Relaxed structures from a DFT study of these cases:
- bis(ethylcyclopentadienyl)ruthenium adsorbed on a full inhibitor layer of butylamine (bound by BuNH2 → C4H10N* + ½ H2; 5.6 per nm²) on bare TiN(100)
- the reaction Ru(EtCp)2 → C14H17Ru* + H* (by C-H scission, on the surface's metal atoms; Ru(EtCp)2 = bis(ethylcyclopentadienyl)ruthenium) at a full inhibitor layer of butylamine (bound by BuNH2 → C4H10N* + ½ H2; 5.6 per nm²) on bare TiN(100)
- the reaction [C4H9N]H* + Ru(EtCp)2 → [C4H9N]Ru(EtCp)* + EtCpH (Ru(EtCp)2 = bis(ethylcyclopentadienyl)ruthenium) at a full inhibitor layer of butylamine (bound by BuNH2 → C4H10N* + ½ H2; 5.6 per nm²) on bare TiN(100)
- bis(ethylcyclopentadienyl)ruthenium adsorbed on a full inhibitor layer of butylamine (bound by BuNH2 → C4H10N* + ½ H2; 5.6 per nm²), less one molecule per cell, on bare TiN(100)
- the reaction [C4H9N]H* + Ru(EtCp)2 → [C4H9N]Ru(EtCp)* + EtCpH (Ru(EtCp)2 = bis(ethylcyclopentadienyl)ruthenium) at a full inhibitor layer of butylamine (bound by BuNH2 → C4H10N* + ½ H2; 5.6 per nm²), less one molecule per cell, on bare TiN(100)

They can include metastable forms and reference structures, such as a clean host or a free molecule. Learned potentials proposed many of the starting structures, and made any amorphous part.

A slab (C54H118N90RuTi80), relaxed in r2SCAN+rVV10 with the first 80 atoms held:
343
Lattice="13.3585 0 0 0 13.3585 0 0 0 32.5" pbc="T T F"
N 0 0 6
N 6.679 0 6
Ti 4.676 0.668 6
Ti 11.355 0.668 6
N 2.672 1.336 6
N 9.351 1.336 6
Ti 0.668 2.004 6
Ti 7.347 2.004 6
N 5.343 2.672 6
N 12.023 2.672 6
Ti 3.34 3.34 6
Ti 10.019 3.34 6
N 1.336 4.008 6
N 8.015 4.008 6
Ti 6.011 4.676 6
Ti 12.691 4.676 6
N 4.008 5.343 6
N 10.687 5.343 6
Ti 2.004 6.011 6
Ti 8.683 6.011 6
N 0 6.679 6
N 6.679 6.679 6
Ti 4.676 7.347 6
Ti 11.355 7.347 6
N 2.672 8.015 6
N 9.351 8.015 6
Ti 0.668 8.683 6
Ti 7.347 8.683 6
N 5.343 9.351 6
N 12.023 9.351 6
Ti 3.34 10.019 6
Ti 10.019 10.019 6
N 1.336 10.687 6
N 8.015 10.687 6
Ti 6.011 11.355 6
Ti 12.691 11.355 6
N 4.008 12.023 6
N 10.687 12.023 6
Ti 2.004 12.691 6
Ti 8.683 12.691 6
Ti 0 0 8.112
Ti 6.679 0 8.112
N 4.676 0.668 8.112
N 11.355 0.668 8.112
Ti 2.672 1.336 8.112
Ti 9.351 1.336 8.112
N 0.668 2.004 8.112
N 7.347 2.004 8.112
Ti 5.343 2.672 8.112
Ti 12.023 2.672 8.112
N 3.34 3.34 8.112
N 10.019 3.34 8.112
Ti 1.336 4.008 8.112
Ti 8.015 4.008 8.112
N 6.011 4.676 8.112
N 12.691 4.676 8.112
Ti 4.008 5.343 8.112
Ti 10.687 5.343 8.112
N 2.004 6.011 8.112
N 8.683 6.011 8.112
Ti 0 6.679 8.112
Ti 6.679 6.679 8.112
N 4.676 7.347 8.112
N 11.355 7.347 8.112
Ti 2.672 8.015 8.112
Ti 9.351 8.015 8.112
N 0.668 8.683 8.112
N 7.347 8.683 8.112
Ti 5.343 9.351 8.112
Ti 12.023 9.351 8.112
N 3.34 10.019 8.112
N 10.019 10.019 8.112
Ti 1.336 10.687 8.112
Ti 8.015 10.687 8.112
N 6.011 11.355 8.112
N 12.691 11.355 8.112
Ti 4.008 12.023 8.112
Ti 10.687 12.023 8.112
N 2.004 12.691 8.112
N 8.683 12.691 8.112
Ti 4.672 0.669 10.227
Ti 11.366 0.679 10.223
N 2.672 1.334 10.246
N 9.352 1.331 10.223
Ti 0.675 2.007 10.226
Ti 7.343 1.993 10.214
N 5.343 2.674 10.229
N 12.026 2.676 10.246
Ti 3.34 3.347 10.216
Ti 10.014 3.335 10.222
N 1.338 4.014 10.23
N 8.01 4.002 10.242
Ti 6.005 4.685 10.223
Ti 12.693 4.682 10.224
N 4.007 5.348 10.246
N 10.691 5.351 10.24
Ti 2.005 6.021 10.237
Ti 8.688 6.007 10.219
N 6.683 6.681 10.236
Ti 4.681 7.345 10.224
N 2.664 8.02 10.242
Ti 7.335 8.693 10.229
N 5.347 9.354 10.246
Ti 3.353 10.014 10.227
Ti 10.051 9.995 10.246
N 8.025 10.682 10.244
Ti 12.688 11.311 10.247
Ti 6.013 11.364 10.225
N 4.007 12.023 10.233
Ti 1.999 12.681 10.232
Ti 8.668 12.688 10.225
N 0 13.349 10.233
N 6.676 13.357 10.245
N 0.001 6.687 10.267
Ti 11.369 7.378 10.262
N 9.351 8.012 10.271
Ti 0.632 8.698 10.262
N 12.02 9.347 10.278
N 1.339 10.682 10.257
N 10.688 12.02 10.259
Ti 0.008 0.006 12.214
Ti 9.345 1.337 12.198
Ti 5.338 2.673 12.207
Ti 1.345 4.005 12.214
Ti 10.681 5.326 12.222
Ti 6.674 6.68 12.22
Ti 2.699 8.01 12.224
Ti 8.016 10.693 12.221
Ti 4.02 12.036 12.219
N 4.667 0.681 12.343
N 11.354 0.683 12.313
N 0.672 2.004 12.336
N 7.341 1.976 12.279
N 3.35 3.344 12.272
N 10.01 3.331 12.328
N 6.006 4.682 12.35
N 12.702 4.684 12.282
N 8.678 5.96 12.258
N 4.684 7.347 12.3
N 3.373 10.018 12.296
N 6.023 11.374 12.319
Ti 10.705 12.045 12.339
N 2.007 12.676 12.316
N 8.687 12.69 12.339
N 2.016 6.01 12.363
N 11.339 7.331 12.412
N 0.686 8.695 12.356
N 7.315 8.702 12.354
N 10 10.024 12.38
N 12.687 11.367 12.351
Ti 2.679 1.349 12.539
Ti 12.025 2.692 12.523
Ti 8 3.986 12.515
Ti 9.307 7.985 12.541
Ti 4.019 5.338 12.574
Ti 0.022 6.674 12.601
Ti 5.337 9.36 12.588
Ti 11.958 9.354 12.579
Ti 1.356 10.684 12.567
Ti 6.693 13.351 12.589
N 12.06 2.892 14.444
N 7.915 3.772 14.438
N 8.927 7.641 14.413
N 6.725 0.05 14.517
N 2.609 1.458 14.45
N 3.996 5.281 14.499
N 0.098 6.652 14.533
N 5.106 9.387 14.511
N 1.552 10.696 14.473
H 12.257 0.419 14.594
N 10.71 12.353 14.574
H 9.312 5.602 14.736
H 9.871 12.911 14.723
H 1.661 1.515 14.805
H 0.397 4.036 14.839
H 8.098 8.035 14.836
C 12.03 9.503 14.836
H 4.149 9.589 14.791
H 6.459 0.971 14.86
H 8.688 1.878 14.863
H 11.195 2.706 14.937
H 7.329 4.421 14.949
H 3.058 5.231 14.883
H 12.929 8.884 14.905
H 12.365 10.533 14.949
H 12.543 6.559 14.97
H 0.987 10.006 14.957
H 10.528 11.459 15.029
H 1.999 7.287 15.118
H 4.448 2.057 15.233
C 9.482 6.581 15.219
H 3.332 11.553 15.218
C 8.579 2.872 15.339
H 5.881 5.626 15.302
H 10.571 6.699 15.287
H 7.184 11.536 15.289
H 1.932 12.599 15.274
C 11.85 13.009 15.262
C 13.09 3.32 15.353
C 2.241 11.552 15.41
H 12.62 12.253 15.43
C 3.561 1.473 15.53
C 4.972 5.045 15.532
C 1.134 6.746 15.534
H 9.603 3.219 15.566
H 5.29 3.987 15.558
H 6.049 7.814 15.557
C 5.884 8.906 15.628
H 10.048 9.052 15.643
H 6.887 9.365 15.612
C 7.16 12.585 15.618
H 3.935 0.461 15.744
H 0.374 2.48 15.653
H 1.518 5.742 15.796
H 8.192 12.834 15.936
C 11.081 9.105 15.996
H 11.333 8.088 16.299
H 10.922 1.247 16.355
H 12.152 4.96 16.373
H 6.857 2.268 16.477
H 7.845 6.209 16.544
C 11.438 0.306 16.57
H 2.693 3.109 16.61
C 12.541 3.968 16.618
C 8.894 6.524 16.623
H 5.284 12.278 16.595
C 7.832 2.736 16.657
H 0.475 8.465 16.651
C 2.945 2.059 16.79
C 0.702 7.413 16.841
C 1.966 11.124 16.843
C 6.25 12.73 16.838
H 1.987 1.549 16.945
H 11.673 3.382 16.948
C 4.48 5.436 16.917
H 4.256 6.507 16.923
H 6.052 0.439 16.979
H 13.34 1.189 17.038
H 7.611 3.751 16.993
H 9.901 4.669 16.965
H 4.235 8.761 16.971
C 5.242 9.196 16.977
H 2.356 10.11 17.004
H 0.88 11.062 16.952
H 3.528 4.926 17.106
H 8.888 7.53 17.065
H 5.102 10.276 17.09
H 10.711 13.021 17.067
H 13.119 6.959 17.174
C 11.071 9.964 17.237
H 8.954 10.652 17.246
H 8.804 0.976 17.406
H 1.069 4.588 17.436
C 12.596 0.554 17.523
C 9.671 5.578 17.525
H 2.67 7.763 17.625
H 10.637 6.043 17.748
C 9.935 10.702 17.697
H 3.59 12.212 17.706
H 13.093 12.958 17.719
H 2.063 13.056 17.742
C 8.578 1.989 17.752
C 0.177 4.048 17.766
H 9.548 2.47 17.921
H 6.371 5.676 17.894
C 2.522 12.074 17.885
H 4.654 2.544 18.006
H 0.519 3.041 18.011
H 5.753 4.056 17.958
C 5.453 5.103 18.035
C 1.737 7.297 17.954
H 6.152 7.557 18.004
H 6.992 11.098 18.042
H 4.138 0.88 18.111
C 3.769 1.905 18.056
H 1.978 6.244 18.12
H 13.138 9.888 18.067
C 12.151 10.311 18.107
C 6.804 12.17 18.141
C 6.021 8.63 18.156
H 7.036 9.047 18.174
H 7.778 12.627 18.331
H 8.076 4.608 18.611
H 11.714 2.167 18.674
C 12.159 1.186 18.838
C 8.966 5.195 18.815
H 12.662 5.732 18.824
C 10.327 11.559 18.775
H 6.781 1.587 18.882
C 12.975 4.705 19.019
C 11.718 11.321 19.023
C 7.804 1.915 19.061
H 1.261 9.006 19.213
H 4.947 11.875 19.229
H 11.41 0.573 19.338
C 2.971 2.208 19.317
H 2.537 3.21 19.286
C 1.299 7.918 19.272
C 2.299 11.619 19.32
H 9.699 12.267 19.297
C 5.889 12.41 19.337
H 2.142 1.5 19.423
H 12.103 4.164 19.395
C 4.893 5.363 19.425
H 8.644 6.063 19.38
H 5.645 0.107 19.455
H 13 1.317 19.523
H 9.611 4.596 19.464
H 4.544 6.391 19.523
H 0.302 7.576 19.55
H 4.294 8.535 19.461
C 5.333 8.875 19.493
Ru 10.607 9.579 19.482
H 2.81 10.674 19.519
H 1.236 11.467 19.523
H 7.751 2.883 19.559
H 4.046 4.708 19.632
H 5.318 9.934 19.746
H 8.261 1.211 19.762
H 0.358 4.735 19.821
H 12.322 11.809 19.773
H 10.738 6.643 19.863
H 8.288 7.852 19.938
H 2.673 12.355 20.035
H 1.986 7.658 20.081
H 3.588 2.137 20.216
H 5.646 5.189 20.198
H 5.829 8.346 20.309
H 6.354 12.08 20.268
C 10.485 7.564 20.357
C 9.198 8.187 20.41
H 7.48 10.322 20.696
C 11.387 8.371 21.114
C 9.295 9.373 21.201
H 12.435 8.174 21.279
C 8.165 10.283 21.546
C 10.654 9.481 21.635
H 8.543 11.3 21.693
H 11.056 10.281 22.24
H 7.013 8.817 22.657
C 7.409 9.824 22.794
H 6.573 10.491 23.013
H 8.068 9.806 23.665

A slab (C50H108N89RuTi80), relaxed in r2SCAN+rVV10 with the first 80 atoms held:
328
Lattice="13.3585 0 0 0 13.3585 0 0 0 32.5" pbc="T T F"
N 0 0 6
N 6.679 0 6
Ti 4.676 0.668 6
Ti 11.355 0.668 6
N 2.672 1.336 6
N 9.351 1.336 6
Ti 0.668 2.004 6
Ti 7.347 2.004 6
N 5.343 2.672 6
N 12.023 2.672 6
Ti 3.34 3.34 6
Ti 10.019 3.34 6
N 1.336 4.008 6
N 8.015 4.008 6
Ti 6.011 4.676 6
Ti 12.691 4.676 6
N 4.008 5.343 6
N 10.687 5.343 6
Ti 2.004 6.011 6
Ti 8.683 6.011 6
N 0 6.679 6
N 6.679 6.679 6
Ti 4.676 7.347 6
Ti 11.355 7.347 6
N 2.672 8.015 6
N 9.351 8.015 6
Ti 0.668 8.683 6
Ti 7.347 8.683 6
N 5.343 9.351 6
N 12.023 9.351 6
Ti 3.34 10.019 6
Ti 10.019 10.019 6
N 1.336 10.687 6
N 8.015 10.687 6
Ti 6.011 11.355 6
Ti 12.691 11.355 6
N 4.008 12.023 6
N 10.687 12.023 6
Ti 2.004 12.691 6
Ti 8.683 12.691 6
Ti 0 0 8.112
Ti 6.679 0 8.112
N 4.676 0.668 8.112
N 11.355 0.668 8.112
Ti 2.672 1.336 8.112
Ti 9.351 1.336 8.112
N 0.668 2.004 8.112
N 7.347 2.004 8.112
Ti 5.343 2.672 8.112
Ti 12.023 2.672 8.112
N 3.34 3.34 8.112
N 10.019 3.34 8.112
Ti 1.336 4.008 8.112
Ti 8.015 4.008 8.112
N 6.011 4.676 8.112
N 12.691 4.676 8.112
Ti 4.008 5.343 8.112
Ti 10.687 5.343 8.112
N 2.004 6.011 8.112
N 8.683 6.011 8.112
Ti 0 6.679 8.112
Ti 6.679 6.679 8.112
N 4.676 7.347 8.112
N 11.355 7.347 8.112
Ti 2.672 8.015 8.112
Ti 9.351 8.015 8.112
N 0.668 8.683 8.112
N 7.347 8.683 8.112
Ti 5.343 9.351 8.112
Ti 12.023 9.351 8.112
N 3.34 10.019 8.112
N 10.019 10.019 8.112
Ti 1.336 10.687 8.112
Ti 8.015 10.687 8.112
N 6.011 11.355 8.112
N 12.691 11.355 8.112
Ti 4.008 12.023 8.112
Ti 10.687 12.023 8.112
N 2.004 12.691 8.112
N 8.683 12.691 8.112
N -0.001 0.001 10.234
Ti 4.681 0.665 10.235
Ti 11.355 0.679 10.23
N 9.349 1.337 10.238
Ti 0.661 2.007 10.23
Ti 7.345 2.005 10.234
N 5.343 2.672 10.239
Ti 3.337 3.33 10.236
Ti 10.015 3.341 10.234
N 1.335 4.008 10.237
Ti 6.008 4.676 10.234
Ti 12.69 4.68 10.235
N 10.686 5.343 10.241
Ti 2.012 6.006 10.229
Ti 8.684 6.011 10.234
N 6.68 6.678 10.238
Ti 4.675 7.342 10.231
Ti 11.349 7.349 10.236
N 2.672 8.014 10.229
Ti 0.655 8.642 10.213
Ti 7.342 8.683 10.234
N 12.022 9.351 10.231
Ti 3.377 10.005 10.216
Ti 10.017 10.008 10.234
N 1.336 10.689 10.246
N 8.014 10.687 10.238
Ti 6.011 11.363 10.234
Ti 12.651 11.369 10.218
N 4.007 12.023 10.235
Ti 2.017 12.734 10.219
Ti 8.688 12.689 10.234
N 6.681 0 10.255
N 2.674 1.342 10.253
N 12.021 2.676 10.254
N 8.013 4.008 10.256
N 4.007 5.34 10.253
N 13.356 6.671 10.255
N 9.349 8.013 10.255
N 5.35 9.351 10.256
N 10.68 12.024 10.256
Ti 13.356 0.002 12.217
Ti 9.348 1.335 12.223
Ti 5.338 2.67 12.224
Ti 1.332 4.004 12.222
Ti 10.689 5.341 12.227
Ti 6.677 6.679 12.222
Ti 2.669 8.013 12.214
Ti 12.025 9.351 12.218
Ti 1.335 10.69 12.206
Ti 8.014 10.683 12.223
Ti 4.001 12.022 12.222
N 4.675 0.666 12.323
N 11.353 0.673 12.336
N 0.671 2.003 12.311
N 7.344 2.003 12.339
N 3.335 3.335 12.338
N 10.019 3.34 12.321
N 6.003 4.676 12.33
N 2.003 6.008 12.317
N 8.681 6.012 12.344
N 4.675 7.347 12.334
N 11.363 7.346 12.329
N 0.679 8.697 12.308
N 7.354 8.681 12.318
N 3.322 10.021 12.336
N 10.016 10.014 12.336
N 6.006 11.351 12.346
N 12.707 11.352 12.344
N 8.683 12.689 12.324
N 12.69 4.679 12.35
N 1.994 12.683 12.354
Ti 6.684 0.005 12.591
Ti 2.67 1.333 12.598
Ti 12.019 2.669 12.587
Ti 8.015 4.013 12.586
Ti 4.004 5.35 12.588
Ti 0.004 6.693 12.581
Ti 9.353 8.021 12.593
Ti 5.337 9.358 12.578
Ti 10.693 12.023 12.57
N 6.741 0.005 14.518
N 2.706 1.311 14.526
N 12.106 2.653 14.509
N 8.05 4.001 14.512
N 3.978 5.372 14.515
N 0.145 6.873 14.511
N 9.406 8.008 14.523
N 5.378 9.314 14.506
N 10.747 12.006 14.498
H 2.09 7.577 14.619
H 0.267 9.503 14.69
H 0.423 3.849 14.778
H 8.405 1.175 14.95
H 2.77 9.762 14.871
H 12.473 13.093 14.89
H 1.981 0.76 14.979
H 11.44 2.088 15.028
H 4.384 2.438 15.008
H 7.336 3.446 14.975
H 3.169 4.949 14.963
H 9.682 5.203 14.963
H 5.681 6.45 15.022
H 8.695 7.449 14.988
H 4.73 8.671 14.953
H 11.044 9.206 14.969
H 6.96 10.576 14.976
H 10.01 11.505 14.986
H 6.013 12.839 14.996
H 12.727 6.63 15.115
H 1.377 11.822 15.051
C 1.161 7.617 15.218
C 13.102 3.226 15.38
C 11.79 12.4 15.41
C 7.746 0.45 15.454
C 3.694 1.729 15.492
C 9.034 4.463 15.459
C 4.961 5.763 15.495
C 10.383 8.484 15.47
C 0.84 9.086 15.527
C 6.328 9.819 15.466
C 2.111 9.902 15.737
H 12.409 11.54 15.714
H 4.318 0.881 15.82
H 0.378 2.449 15.832
H 9.706 3.647 15.773
H 5.563 4.901 15.831
H 11.041 7.667 15.819
H 7.016 9.027 15.802
H 8.405 12.98 15.765
C 1.874 11.392 15.928
H 11.943 4.909 16.019
H 2.817 11.931 16.061
H 1.44 7.118 16.159
H 10.702 0.629 16.367
H 6.591 1.993 16.414
H 2.555 3.298 16.421
H 7.838 5.983 16.402
H 3.838 7.357 16.419
H 0.191 9.151 16.41
H 9.202 10.034 16.385
H 5.059 11.301 16.385
C 12.53 4.108 16.484
H 2.66 9.502 16.596
C 7.156 1.099 16.702
C 3.089 2.392 16.727
H 1.064 5.076 16.747
C 8.415 5.1 16.7
C 4.352 6.437 16.722
C 9.762 9.144 16.697
C 5.671 10.443 16.696
C 11.265 13.093 16.662
H 1.245 11.591 16.799
H 6.419 0.41 17.135
H 2.326 1.718 17.146
H 11.822 3.523 17.084
H 7.683 4.396 17.121
H 3.571 5.777 17.126
H 9.016 8.457 17.119
H 4.971 9.713 17.123
H 10.537 12.431 17.15
H 13.107 0.727 17.152
H 8.927 2.144 17.336
H 10.171 6.157 17.349
H 7.391 11.57 17.323
H 4.871 3.394 17.393
C 0.256 4.691 17.381
H 6.138 7.414 17.415
H 11.52 10.198 17.368
C 12.355 0.106 17.657
H 12.755 6.655 17.708
C 8.192 1.449 17.762
C 4.109 2.723 17.807
C 9.429 5.471 17.772
C 5.368 6.741 17.814
C 10.77 9.511 17.777
C 6.674 10.863 17.76
H 8.753 0.545 18.027
H 0.697 3.887 17.98
H 12.874 12.555 17.981
H 4.637 1.808 18.096
H 9.985 4.572 18.064
H 5.887 5.816 18.086
H 11.321 8.609 18.073
H 7.262 9.988 18.059
C 13.122 5.806 18.294
H 11.265 1.741 18.579
H 3.237 10.689 18.638
H 1.738 8.435 18.662
H 9.553 11.033 18.733
H 5.415 12.348 18.725
H 7.021 2.963 18.791
H 2.998 4.307 18.796
H 8.245 7.006 18.755
H 4.257 8.311 18.838
C 11.812 0.842 18.875
H 12.3 5.467 18.93
H 0.56 6.174 18.946
C 7.582 2.053 19.02
C 3.485 3.359 19.042
C 8.798 6.097 19.009
C 10.115 10.135 19.003
C 6.026 11.479 18.991
H 1.538 0.209 19.097
C 4.74 7.355 19.056
C 1.484 9.377 19.125
C 2.281 10.562 19.125
H 11.121 0.208 19.437
H 6.887 1.352 19.491
H 2.723 2.704 19.473
H 8.093 5.408 19.482
H 3.974 6.694 19.469
H 9.412 9.438 19.468
H 5.37 10.762 19.494
H 12.612 1.148 19.552
H 6.772 11.81 19.717
H 8.349 2.308 19.754
H 4.232 3.557 19.814
H 9.554 6.364 19.751
H 5.484 7.532 19.836
H 10.855 10.419 19.753
C 1.583 11.588 19.84
H 3.075 13.095 19.785
C 0.289 9.656 19.855
C 1.993 13.023 19.937
H 12.845 8.959 20.045
C 0.352 11.014 20.299
H 12.952 11.525 20.874
C 1.599 0.334 21.247
Ru 1.994 9.88 21.178
H 1.932 1.373 21.277
H 0.517 0.327 21.386
H 4.364 12.389 21.412
H 3.06 7.217 21.657
H 4.812 9.261 21.713
C 2.911 8.166 22.149
H 5.703 11.482 22.103
H 2.042 13.161 22.09
C 3.836 9.254 22.174
C 4.894 12.174 22.341
H 5.344 13.098 22.708
C 1.751 8.558 22.884
C 3.262 10.323 22.936
H 0.867 7.959 23.042
C 1.966 9.887 23.36
C 3.946 11.579 23.373
H 3.19 12.314 23.662
H 1.276 10.469 23.954
H 4.507 11.357 24.29
